Relaxed crystal structures

Ti4SiN2 (Cmcm), relaxed in PBEsol:
{"group": "Cmcm", "cell": {"a": 3.123, "b": 10.052, "c": 10.56}, "sites": [["Ti", "4a", 0, 0, 0], ["Ti", "4c", 0, 0.4183, 0.25], ["Ti", "8f", 0, 0.2617, 0.6051], ["Si", "4c", 0, 0.1103, 0.25], ["N", "8f", 0, 0.3659, 0.0615]]}

V4SiN3 (Cmcm), relaxed in r2SCAN:
{"group": "Cmcm", "cell": {"a": 2.909, "b": 5.001, "c": 22.309}, "sites": [["V", "8f", 0, 0.0241, 0.1613], ["V", "8f", 0, 0.3359, 0.0547], ["Si", "4c", 0, 0.3474, 0.25], ["N", "4a", 0, 0, 0], ["N", "8f", 0, 0.3192, 0.6104]]}

V4SiN3 (P63/mmc), relaxed in PBEsol:
{"group": "P6_3/mmc", "cell": {"a": 2.9, "c": 21.364}, "sites": [["V", "4e", 0, 0, 0.1578], ["V", "4f", "1/3", "2/3", 0.0577], ["Si", "2c", "1/3", "2/3", 0.25], ["N", "2a", 0, 0, 0], ["N", "4f", "1/3", "2/3", 0.6107]]}
